Relaxed structures from a DFT study of an O vacancy near the interface of amorphous Al2O3 on amorphous InGaZn4O7

They can include metastable forms and reference structures, such as a clean host or a free molecule. Learned potentials proposed many of the starting structures, and made any amorphous part.

A reaction's end (Al52Ga11H2In11O154Zn44, charge +2), relaxed in r2SCAN:
274
Lattice="11 0 0 0 11 0 0 0 25.5228" pbc="T T T"
Al 3.639 1.353 0.034
Zn 3.572 4.381 0.057
Zn 0.575 1.335 0.203
O 5.527 3.892 0.168
O 8.578 7.75 0.175
Al 10.697 4.577 0.353
Zn 2.272 6.953 0.362
Zn 10.533 7.899 0.448
Zn 5.106 8.635 0.385
Ga 6.659 0.497 0.513
O 7.023 9.728 0.578
In 7.577 5.819 0.668
O 3.222 8.834 0.791
Zn 8.622 2.321 1.396
O 2.998 5.595 1.446
O 6.022 7.2 1.438
O 3.961 1.888 1.691
O 10.428 1.572 1.82
O 6.883 1.371 2.114
O 7.771 3.994 2.06
O 10.859 4.476 2.146
O 0.875 7.61 2.101
In 7.753 8.454 2.127
In 5.718 3.204 2.264
Zn 4.464 6.528 2.383
Zn 1.357 5.707 2.583
O 8.71 6.61 2.579
Zn 2.374 8.891 2.619
Zn 10.679 10.905 2.754
Ga 3.055 0.967 3.024
O 9.543 9.361 2.975
O 1.665 10.688 3.012
Zn 0.329 2.783 3.174
O 4.882 4.885 3.317
Zn 10.49 7.679 3.527
In 8.949 4.822 3.641
O 3.792 7.907 3.639
O 6.957 9.594 3.659
Zn 6.311 0.633 3.843
O 2.16 2.426 3.811
O 4.391 10.991 3.817
O 5.494 2.519 4.369
Zn 5.266 8.967 4.427
O 1.95 5.476 4.456
In 3.434 3.856 4.631
Ga 8.654 10.023 4.616
O 10.204 3.385 4.719
O 10.287 0.188 4.779
Zn 5.748 5.766 4.822
O 0.949 8.418 4.864
Zn 1.079 10.379 5.032
O 9.96 6.345 5.058
Zn 2.618 7.302 5.104
O 7.57 5.029 5.276
O 7.668 0.448 5.359
O 6.361 7.398 5.566
Zn 4.265 0.528 5.686
In 0.377 4.851 5.757
Zn 9.418 1.575 5.911
Ga 8.141 6.877 5.909
O 8.92 8.677 5.86
O 4.634 4.676 6.079
O 2.4 0.223 6.182
In 6.444 3.259 6.157
O 5.026 9.756 6.203
In 10.786 7.998 6.592
O 1.801 3.571 6.666
O 3.228 7.709 6.891
Zn 6.621 10.796 6.88
O 5.384 1.469 7.011
Zn 1.467 1.648 6.985
O 8.2 2.496 7.136
Zn 5.306 8.128 7.204
Zn 2.806 9.608 7.38
O 0.568 6.184 7.457
O 10.685 1.437 7.631
O 8.709 6.865 7.746
O 0.818 9.365 7.702
Zn 4.638 5.131 7.955
O 6.217 4.044 8.2
Zn 2.277 6.88 8.334
O 6.748 9.658 8.43
Zn 4.21 1.22 8.521
Zn 9.692 2.871 8.525
Ga 1.961 3.848 8.508
O 5.553 6.766 8.518
Zn 6.966 2.337 8.742
Zn 0.04 10.814 8.679
Zn 7.275 5.621 8.791
O 2.532 2.117 8.888
Zn 10.237 5.746 8.921
O 3.836 10.331 8.91
O 3.081 5.15 9.139
In 8.312 8.501 9.092
O 8.785 4.493 9.343
O 0.385 3.984 9.421
O 9.474 10.115 9.738
O 5.635 1.436 9.898
O 2.335 7.724 10.046
Zn 5.678 10.269 10.017
O 8.54 2.045 10.054
O 10.439 7.074 10.337
O 7.479 7.067 10.368
Zn 5.486 7.285 10.363
O 1.125 10.916 10.357
In 2.857 9.639 10.648
Ga 8.527 0.385 10.82
In 2.135 1.699 10.938
Ga 8.389 3.681 11.049
Zn 3.45 5.117 11.182
Ga 1.026 7.295 11.226
O 4.77 8.862 11.24
O 6.58 3.91 11.348
Zn 0.41 4.428 11.326
Ga 5.383 2.492 11.36
Zn 10.675 9.887 11.425
O 7.051 10.539 11.375
O 3.673 3.186 11.527
Zn 8.893 6.832 11.655
O 3.402 0.292 11.869
O 9.602 4.862 11.876
O 4.915 6.141 11.939
O 1.699 5.751 12.11
O 9.764 0.442 12.187
O 0.734 2.675 12.19
O 0.911 8.748 12.372
O 9.107 8.632 12.493
Zn 6.434 5.293 12.765
O 8.424 2.658 12.88
Zn 4.717 7.84 12.935
Zn 7.498 9.575 12.944
O 5.587 1.656 13.141
Ga 10.154 2.022 13.058
Al 4.101 0.555 13.43
H 0.841 0.385 13.451
O 8.012 6.176 13.614
Zn 10.443 8.176 13.692
Zn 9.583 5.062 13.819
O 2.993 7.565 13.885
Al 2.031 6.07 14.007
O 0.402 0.89 14.15
Ga 7.097 2.407 14.113
Zn 1.623 2.845 14.052
Zn 4.34 3.236 14.056
O 6.284 8.301 14.118
O 2.793 4.457 14.233
O 3.12 1.664 14.29
O 6.206 4.074 14.34
O 0.204 6.516 14.276
O 10.516 3.477 14.437
O 4.238 10.014 14.366
O 7.204 10.629 14.598
Al 7.555 7.299 14.933
Al 2.984 8.894 14.992
H 1.447 9.733 15.001
Al 5.804 9.771 15.294
O 9.103 7.896 15.642
Al 0.4 10.961 15.645
O 7.836 1.883 15.742
O 9.756 10.42 15.911
Al 8.134 0.175 15.955
O 4.402 5.69 16.031
O 1.895 6.005 15.998
O 4.6 3.22 16.134
Al 3.026 4.422 16.149
Al 5.944 4.77 16.057
Al 0.267 6.644 16.09
O 1.515 3.261 16.227
Al 10.773 3.732 16.159
O 6.897 6.365 16.244
O 5.353 0.146 16.572
O 10.114 5.391 16.568
O 3.202 8.436 16.632
O 6.446 8.899 16.709
Al 9.721 8.938 16.93
O 7.42 4.124 16.973
O 0.37 8.226 16.96
O 0.891 0.634 17.059
Al 4.86 1.776 17.115
O 9.861 2.817 17.263
Al 3.552 6.445 17.448
Al 7.97 2.495 17.543
Al 8.543 5.348 17.548
Al 1.676 2.056 17.555
O 7.782 0.034 17.705
Al 6.45 7.463 17.824
O 3.312 1.528 17.941
O 3.097 4.687 17.939
Al 1.932 8.632 17.893
Al 6.121 10.256 18.011
O 6.183 2.325 18.199
O 5.06 6.539 18.451
O 7.833 6.617 18.564
O 2.429 7.154 18.622
O 9.493 9.402 18.625
O 2.222 10.071 18.807
O 1.106 2.961 18.932
O 8.778 1.903 19.127
Al 10.204 3.059 19.132
O 9.191 4.568 19.083
O 5.993 8.814 19.077
O 5.122 0.138 19.341
Al 8.969 0.141 19.256
Al 3.362 0.344 19.268
Al 2.542 4.192 19.531
Al 5.774 3.083 19.727
O 6.49 4.682 20.042
Al 10.014 8.488 20.046
O 3.973 3.09 20.11
O 1.143 5.299 20.071
Al 5.219 5.911 20.102
O 0.751 8.421 20.058
O 10.683 0.257 20.239
Al 8.218 5.611 20.168
Al 2.04 6.946 20.346
Al 1.189 10.152 20.417
O 9.389 6.966 20.471
O 7.768 10.773 20.542
O 3.583 5.566 20.63
Al 5.053 8.63 20.578
O 2.46 0.417 20.789
Al 6.134 0.336 20.912
O 10.542 3.029 20.952
O 3.314 8.327 20.962
O 5.946 2.069 21.157
O 5.876 7.148 21.19
Al 0.571 4.374 21.432
O 9.543 9.175 21.621
Al 10.757 1.426 21.677
O 5.3 9.966 21.667
Al 4.299 2.622 21.857
O 2.191 3.771 22.035
O 8.381 5.546 22.029
O 1.839 6.646 22.142
Al 9.049 7.294 22.193
Al 8.425 10.462 22.221
O 0.96 10.059 22.339
O 9.242 1.114 22.507
Al 3.298 5.33 22.522
Al 2.367 0.314 22.584
O 3.986 1.135 22.762
O 4.733 4.087 22.808
Al 2.983 8.07 22.753
O 1.084 1.609 22.933
O 6.848 0.312 22.964
O 10.792 4.818 22.972
O 7.648 7.945 22.998
Al 5.992 7.218 23.091
O 4.224 6.829 23.151
O 10.451 7.495 23.282
O 7.564 3.374 23.396
Al 8.961 4.58 23.353
Al 10.64 9.307 23.388
Al 5.079 10.548 23.396
Al 7.909 1.653 23.538
O 3.263 9.843 23.49
Al 0.829 6.355 23.67
Al 1.659 3.263 23.772
O 8.985 9.941 23.887
Al 6.054 4.217 24.005
O 2.292 5.091 24.092
O 5.768 8.861 24.099
O 6.556 5.88 24.21
O 1.952 7.864 24.233
Al 7.722 8.884 24.559
O 3.049 2.736 24.734
Al 2.137 9.568 25.026
O 5.064 0.408 25.083
O 0.418 3.161 25.109
O 9.086 4.725 25.136
O 0.314 9.542 25.096
O 8.028 1.465 25.265
O 0.358 6.145 25.438
O 2.195 0.322 25.514

A reaction's end (Al52Ga11H2In11O154Zn44, charge +2), relaxed in r2SCAN:
274
Lattice="11 0 0 0 11 0 0 0 25.5228" pbc="T T T"
Al 3.597 1.352 0.022
Zn 3.504 4.351 0.062
Zn 0.544 1.338 0.218
O 5.449 3.813 0.175
O 8.569 7.748 0.197
Al 10.649 4.565 0.364
Zn 2.218 6.943 0.389
Zn 5.083 8.624 0.419
Ga 6.629 0.487 0.519
Zn 10.506 7.867 0.538
O 7.017 9.724 0.577
In 7.561 5.815 0.697
O 3.194 8.816 0.806
Zn 8.604 2.302 1.418
O 2.975 5.576 1.445
O 6.007 7.192 1.453
O 3.904 1.874 1.687
O 10.413 1.555 1.839
O 6.854 1.366 2.118
O 7.74 3.974 2.073
O 0.871 7.571 2.112
In 7.746 8.447 2.133
O 10.831 4.456 2.155
In 5.673 3.179 2.272
Zn 4.449 6.497 2.382
Zn 1.343 5.669 2.598
O 8.693 6.591 2.578
Zn 2.359 8.873 2.653
Zn 10.725 10.882 2.775
O 9.551 9.351 2.947
Ga 3.046 0.943 3.049
O 1.675 10.666 3.028
Zn 0.334 2.759 3.18
O 4.877 4.865 3.33
In 8.95 4.804 3.639
Zn 10.491 7.68 3.556
O 3.801 7.888 3.627
O 6.958 9.58 3.661
Zn 6.329 0.591 3.827
O 2.158 2.416 3.832
O 4.414 10.961 3.786
O 5.433 2.48 4.405
Zn 5.245 8.976 4.428
O 1.955 5.452 4.456
Ga 8.672 10.023 4.591
O 10.212 3.363 4.726
In 3.437 3.841 4.67
O 10.31 0.165 4.776
Zn 5.747 5.776 4.824
O 0.958 8.377 4.844
O 9.965 6.306 5.047
Zn 2.626 7.277 5.088
Zn 1.067 10.333 5.181
O 7.682 0.442 5.336
O 7.57 5.02 5.269
Zn 4.362 0.608 5.644
O 6.383 7.402 5.559
In 0.386 4.836 5.764
O 8.961 8.654 5.785
Zn 9.457 1.591 5.857
Ga 8.162 6.884 5.89
O 2.505 0.28 6.131
In 6.468 3.267 6.146
O 4.667 4.674 6.093
O 5.031 9.78 6.204
In 10.791 7.982 6.603
O 1.86 3.606 6.674
O 3.316 7.702 6.833
Zn 1.56 1.685 6.92
Zn 6.663 10.779 6.878
O 5.46 1.469 7.053
O 8.232 2.475 7.097
Zn 5.398 8.147 7.216
Zn 2.95 9.623 7.305
O 0.615 6.194 7.437
O 0.875 9.512 7.436
O 10.767 1.505 7.54
O 8.767 6.925 7.72
Zn 4.709 5.122 7.974
O 6.283 4.041 8.207
Zn 2.386 6.819 8.236
Zn 9.76 2.892 8.436
O 6.776 9.6 8.402
Ga 2.001 3.832 8.533
O 5.642 6.764 8.527
Zn 4.263 1.187 8.551
Zn 0.14 10.872 8.565
Zn 6.998 2.295 8.671
Zn 7.34 5.667 8.713
O 2.622 2.135 8.925
O 3.891 10.301 8.906
Zn 10.339 5.779 8.959
O 3.151 5.12 9.131
O 8.859 4.526 9.16
In 8.348 8.488 9.163
O 0.435 4.016 9.445
O 9.547 10.157 9.583
O 5.75 1.395 9.898
O 2.403 7.678 9.904
O 8.621 2.087 10.02
Zn 5.684 10.193 10.036
O 1.172 10.982 10.242
O 10.459 7.176 10.304
Zn 5.588 7.278 10.387
O 7.586 7.039 10.451
Ga 8.531 0.374 10.634
In 2.872 9.607 10.639
Ga 8.459 3.8 10.841
In 2.196 1.69 10.974
Ga 1.108 7.251 11.102
Zn 3.462 5.144 11.159
Ga 5.501 2.468 11.342
O 4.77 8.806 11.251
Zn 10.759 9.948 11.255
O 7.203 10.336 11.252
O 6.721 3.864 11.39
Zn 0.433 4.339 11.425
O 3.808 3.222 11.596
O 3.566 0.324 11.755
O 9.606 4.888 11.766
Zn 9.034 6.94 11.81
O 4.971 6.093 11.893
O 1.236 8.876 11.996
O 9.623 0.334 12.143
O 1.69 5.73 12.064
O 0.7 2.55 12.153
O 9.421 8.698 12.639
Zn 6.513 5.329 12.728
Zn 4.683 7.737 12.942
Ga 10.173 1.81 13.031
Zn 7.932 9.85 12.985
O 5.733 1.622 13.094
O 8.616 2.816 13.252
Al 4.197 0.57 13.361
O 8.088 6.146 13.63
Zn 0.088 8.779 13.592
Zn 4.23 3.378 13.725
Zn 9.39 4.716 13.729
O 2.963 7.452 13.909
Al 1.82 6.001 14.035
O 0.246 6.962 14.143
O 3.225 1.73 14.161
Ga 7.064 2.486 14.173
Zn 1.534 2.657 14.198
O 6.263 8.117 14.157
O 4.234 9.987 14.234
O 6.123 4.135 14.306
O 2.827 4.535 14.301
O 0.057 4.172 14.358
O 0.018 1.346 14.539
H 1.251 9.605 14.622
O 7.106 10.526 14.592
Al 2.874 8.941 14.786
Al 7.643 7.277 14.931
Al 5.735 9.534 15.158
Al 10.841 6.871 15.845
O 9.146 7.987 15.783
O 7.625 1.905 15.882
Al 5.86 4.792 16.034
O 1.366 5.797 16.029
H 0.765 9.101 16.008
Al 0.184 4.253 16.12
Al 3.092 4.354 16.142
O 4.318 5.77 16.149
O 9.364 10.815 16.133
Al 7.569 0.178 16.152
Al 10.476 1.232 16.177
O 4.65 3.282 16.191
O 1.711 3.179 16.252
O 6.959 6.38 16.294
O 5.494 0.231 16.547
O 9.898 5.561 16.541
O 3.094 8.826 16.468
O 6.228 8.87 16.744
O 0.41 8.574 16.782
O 10.199 2.915 16.917
Al 9.645 9.276 16.898
O 7.298 4.159 16.978
Al 4.858 1.808 17.118
O 0.72 0.624 17.175
Al 8.39 5.445 17.469
Al 1.685 1.984 17.557
Al 7.785 2.594 17.583
Al 3.617 6.261 17.703
Al 2.055 8.784 17.831
O 3.323 1.467 17.935
Al 6.414 7.463 17.886
O 7.574 10.885 17.923
O 3.067 4.623 18.004
Al 5.937 10.197 18.073
O 6.134 2.324 18.306
O 5.117 6.444 18.568
O 2.461 7.259 18.56
O 9.509 9.394 18.638
O 7.777 6.617 18.665
O 8.95 1.834 18.756
O 1.138 2.935 18.94
O 9.099 4.468 18.941
O 2.196 10.111 18.901
Al 10.276 3.074 18.99
O 5.882 8.765 19.134
Al 8.909 0.1 19.24
O 5.044 0.117 19.412
Al 3.307 0.403 19.364
Al 2.505 4.136 19.608
Al 5.698 3.06 19.822
O 1.121 5.324 20.029
Al 9.979 8.4 20.018
O 6.484 4.616 20.125
Al 8.247 5.531 20.147
O 0.716 8.415 20.088
O 3.906 3.006 20.17
Al 5.253 5.868 20.233
O 10.61 0.259 20.293
Al 1.979 6.99 20.326
O 9.498 6.822 20.474
Al 1.11 10.162 20.459
O 3.577 5.527 20.642
O 7.753 10.893 20.58
Al 4.997 8.598 20.65
O 2.376 0.436 20.867
O 10.472 3.064 20.861
Al 6.094 0.316 20.959
O 3.267 8.298 20.988
O 5.888 2.041 21.238
O 5.848 7.144 21.276
Al 0.486 4.421 21.398
O 9.368 9.089 21.527
Al 10.697 1.481 21.659
O 5.27 9.944 21.712
Al 4.243 2.576 21.931
O 2.103 3.787 21.995
O 8.319 5.527 22.016
O 1.791 6.625 22.133
Al 9.008 7.286 22.171
Al 8.435 10.478 22.215
O 0.884 10.033 22.394
O 9.207 1.15 22.528
Al 3.233 5.318 22.526
Al 2.286 0.3 22.655
O 3.924 1.098 22.83
O 4.668 4.066 22.833
Al 2.933 8.041 22.778
O 1.01 1.628 22.928
O 6.827 0.279 23.007
O 10.723 4.801 22.962
O 7.629 7.868 23.076
O 4.172 6.801 23.182
Al 5.953 7.193 23.162
O 10.414 7.49 23.267
O 7.502 3.364 23.416
Al 8.888 4.582 23.363
Al 5.039 10.51 23.438
Al 10.641 9.268 23.491
O 3.22 9.801 23.507
Al 7.866 1.646 23.562
Al 0.775 6.34 23.675
Al 1.575 3.268 23.757
O 8.99 9.918 23.862
Al 5.991 4.185 24.039
O 2.219 5.069 24.081
O 5.731 8.837 24.128
O 1.893 7.84 24.245
O 6.494 5.841 24.266
Al 7.717 8.873 24.57
O 2.971 2.726 24.72
O 5.025 0.383 25.111
O 0.356 3.153 25.112
O 9.04 4.72 25.142
Al 2.112 9.542 25.055
O 0.29 9.505 25.179
O 8.006 1.453 25.283
O 0.309 6.128 25.443
O 2.151 0.316 25.452

A reaction's end (Al52Ga11H2In11O154Zn44, charge +2), relaxed in r2SCAN:
274
Lattice="11 0 0 0 11 0 0 0 25.5228" pbc="T T T"
Zn 3.496 4.359 0.049
Zn 0.55 1.361 0.193
O 5.442 3.823 0.163
O 8.58 7.764 0.184
Al 10.65 4.58 0.346
Zn 2.217 6.954 0.374
Zn 5.089 8.632 0.41
Ga 6.633 0.5 0.511
Zn 10.512 7.879 0.538
O 7.038 9.741 0.559
In 7.57 5.832 0.689
O 3.2 8.831 0.798
Zn 8.6 2.315 1.401
O 2.973 5.588 1.429
O 6.007 7.205 1.446
O 3.898 1.887 1.664
O 10.414 1.567 1.813
O 6.855 1.372 2.112
O 7.739 3.986 2.056
O 10.834 4.465 2.136
O 0.871 7.581 2.112
In 7.747 8.46 2.12
In 5.676 3.192 2.262
Zn 4.447 6.508 2.375
Zn 1.344 5.675 2.59
O 8.685 6.597 2.564
Zn 2.366 8.881 2.64
Zn 10.699 10.893 2.743
O 9.55 9.351 2.941
Ga 3.043 0.958 3.027
O 1.664 10.676 3.006
Zn 0.324 2.769 3.168
O 4.863 4.875 3.321
In 8.939 4.812 3.633
Zn 10.49 7.684 3.557
O 3.796 7.897 3.625
O 6.953 9.593 3.646
Zn 6.309 0.616 3.837
O 2.15 2.419 3.818
O 4.393 10.981 3.795
O 5.457 2.503 4.377
Zn 5.266 8.953 4.431
O 1.949 5.456 4.451
Ga 8.66 10.026 4.586
O 10.198 3.365 4.711
In 3.429 3.839 4.661
O 10.296 0.174 4.756
Zn 5.738 5.764 4.823
O 0.95 8.393 4.856
O 9.96 6.31 5.036
Zn 2.62 7.284 5.087
Zn 1.068 10.353 5.09
O 7.673 0.44 5.341
O 7.563 5.021 5.268
O 6.364 7.395 5.559
Zn 4.307 0.541 5.67
In 0.376 4.83 5.754
O 8.946 8.652 5.78
Zn 9.437 1.583 5.864
Ga 8.145 6.88 5.888
In 6.449 3.255 6.149
O 4.65 4.668 6.091
O 2.446 0.228 6.157
O 5.046 9.761 6.196
In 10.775 7.98 6.603
O 1.833 3.581 6.667
O 3.287 7.7 6.843
Zn 6.649 10.778 6.885
O 5.416 1.458 7.027
Zn 1.533 1.658 6.956
O 8.21 2.467 7.108
Zn 5.361 8.143 7.228
O 0.593 6.176 7.43
Zn 2.855 9.592 7.359
O 10.73 1.476 7.555
O 0.836 9.431 7.567
O 8.739 6.912 7.718
Zn 4.684 5.117 7.975
O 6.259 4.035 8.206
Zn 2.352 6.811 8.246
O 6.758 9.607 8.421
Zn 4.245 1.174 8.544
Zn 9.737 2.871 8.462
Ga 1.978 3.826 8.524
O 5.609 6.761 8.539
Zn 0.08 10.851 8.598
Zn 6.99 2.3 8.69
Zn 7.311 5.659 8.731
O 2.594 2.12 8.906
Zn 10.309 5.76 8.945
O 3.866 10.287 8.91
O 3.127 5.108 9.133
O 8.83 4.509 9.18
In 8.333 8.478 9.156
O 0.412 4.003 9.442
O 9.498 10.148 9.635
O 5.718 1.402 9.89
O 2.398 7.657 9.923
Zn 5.656 10.191 10.044
O 8.586 2.069 10.052
O 10.432 7.158 10.289
O 1.152 10.972 10.255
O 7.548 7.041 10.45
Zn 5.546 7.278 10.403
In 2.838 9.597 10.647
Ga 8.498 0.36 10.712
Ga 8.441 3.785 10.87
In 2.173 1.689 10.961
Ga 1.073 7.251 11.098
Zn 3.435 5.141 11.173
Ga 5.468 2.476 11.334
O 4.737 8.804 11.28
Zn 10.742 9.947 11.296
O 7.126 10.373 11.313
O 6.694 3.869 11.397
Zn 0.417 4.349 11.421
O 3.777 3.22 11.59
O 3.542 0.324 11.749
O 9.59 4.89 11.776
Zn 9.007 6.921 11.793
O 4.931 6.106 11.928
O 1.198 8.849 12.022
O 0.701 2.568 12.148
O 1.665 5.745 12.081
O 9.65 0.346 12.153
O 9.349 8.68 12.629
Zn 6.488 5.334 12.732
Ga 10.179 1.821 13.034
Zn 4.628 7.745 12.984
Zn 7.72 9.641 12.992
O 5.712 1.626 13.086
Al 4.177 0.577 13.347
O 8.618 2.827 13.258
O 8.056 6.148 13.628
Zn 10.976 8.763 13.643
Zn 9.394 4.754 13.749
Zn 4.24 3.367 13.771
Al 1.792 5.995 14.04
O 2.935 7.473 14.019
O 6.289 8.193 14.113
O 3.219 1.725 14.174
Ga 7.056 2.48 14.153
Zn 1.55 2.689 14.172
O 0.251 6.972 14.223
O 4.163 9.986 14.231
O 6.121 4.13 14.31
O 0.077 4.202 14.339
O 2.836 4.55 14.287
O 0.048 1.382 14.534
H 1.153 9.732 14.47
O 7.062 10.545 14.623
Al 2.671 9.049 14.68
Al 7.638 7.295 14.93
Al 5.675 9.584 15.184
O 9.055 8.056 15.759
O 7.578 1.87 15.867
Al 5.852 4.791 16.035
Al 10.946 6.878 15.955
Al 7.748 0.146 16.088
Al 0.18 4.24 16.106
Al 3.044 4.402 16.144
O 1.421 5.734 16.06
O 9.476 10.801 16.128
Al 10.56 1.229 16.177
O 1.712 3.173 16.249
O 4.622 3.296 16.177
O 4.313 5.785 16.182
O 6.944 6.378 16.282
O 9.906 5.558 16.508
O 2.849 9.194 16.465
O 5.214 0.151 16.577
O 6.04 8.823 16.742
H 3.292 10.039 16.656
O 10.221 2.9 16.912
Al 9.778 9.223 16.87
O 7.299 4.149 16.971
O 0.325 8.335 16.952
Al 4.797 1.811 17.098
O 0.768 0.638 17.214
Al 8.403 5.441 17.445
Al 1.683 2.029 17.593
Al 7.724 2.558 17.556
Al 3.664 6.209 17.768
O 7.517 10.898 17.828
Al 6.423 7.464 17.885
Al 1.766 8.758 17.936
O 3.305 1.52 17.994
O 3.082 4.592 18.04
Al 5.892 10.196 18.042
O 6.087 2.312 18.281
O 2.542 7.301 18.515
O 5.161 6.43 18.603
O 7.803 6.623 18.644
O 9.476 9.443 18.608
O 8.911 1.837 18.727
O 9.116 4.485 18.921
O 2.212 10.128 18.895
O 1.114 2.965 18.968
Al 10.251 3.076 18.97
O 5.94 8.778 19.142
Al 8.88 0.1 19.191
O 5.039 0.105 19.424
Al 3.309 0.411 19.379
Al 2.499 4.131 19.651
Al 5.697 3.057 19.807
O 0.733 8.449 19.938
O 1.132 5.368 20.004
Al 9.972 8.408 19.951
O 6.503 4.601 20.121
Al 8.271 5.543 20.124
O 3.918 3.021 20.202
O 10.613 0.294 20.276
Al 5.281 5.855 20.263
Al 2.029 6.996 20.298
Al 1.105 10.201 20.442
O 9.537 6.826 20.453
O 7.752 10.903 20.547
O 3.586 5.552 20.639
Al 5.018 8.602 20.633
O 2.376 0.459 20.869
O 10.437 3.102 20.851
Al 6.097 0.308 20.952
O 3.28 8.31 20.968
O 5.912 2.038 21.224
O 5.862 7.149 21.28
Al 0.452 4.474 21.363
O 9.375 9.096 21.472
Al 10.691 1.518 21.635
O 5.279 9.937 21.712
Al 4.292 2.573 21.937
O 2.068 3.832 21.954
O 8.319 5.555 21.991
O 1.789 6.664 22.11
Al 9.018 7.314 22.14
Al 8.456 10.491 22.178
O 0.895 10.023 22.366
O 9.207 1.168 22.506
Al 3.228 5.337 22.514
Al 2.291 0.313 22.649
O 3.939 1.103 22.827
O 4.669 4.08 22.825
Al 2.936 8.06 22.762
O 1.01 1.643 22.905
O 10.712 4.838 22.943
O 6.837 0.283 22.988
O 7.64 7.888 23.06
O 4.174 6.817 23.173
Al 5.961 7.211 23.157
O 10.418 7.514 23.249
Al 8.879 4.612 23.345
O 7.5 3.381 23.4
Al 5.05 10.512 23.431
Al 7.866 1.659 23.541
Al 10.661 9.28 23.488
O 3.224 9.812 23.496
Al 1.569 3.289 23.721
Al 0.772 6.361 23.656
O 9.01 9.931 23.828
Al 5.994 4.202 24.034
O 2.214 5.085 24.056
O 5.739 8.846 24.124
O 1.896 7.856 24.234
O 6.503 5.856 24.257
Al 7.736 8.892 24.552
O 2.967 2.742 24.689
Al 2.121 9.555 25.046
O 5.03 0.392 25.1
O 0.354 3.173 25.083
O 9.04 4.738 25.125
O 0.299 9.52 25.175
O 8.003 1.469 25.264
O 2.155 0.334 25.421
O 0.311 6.146 25.428
Al 3.602 1.371 25.516
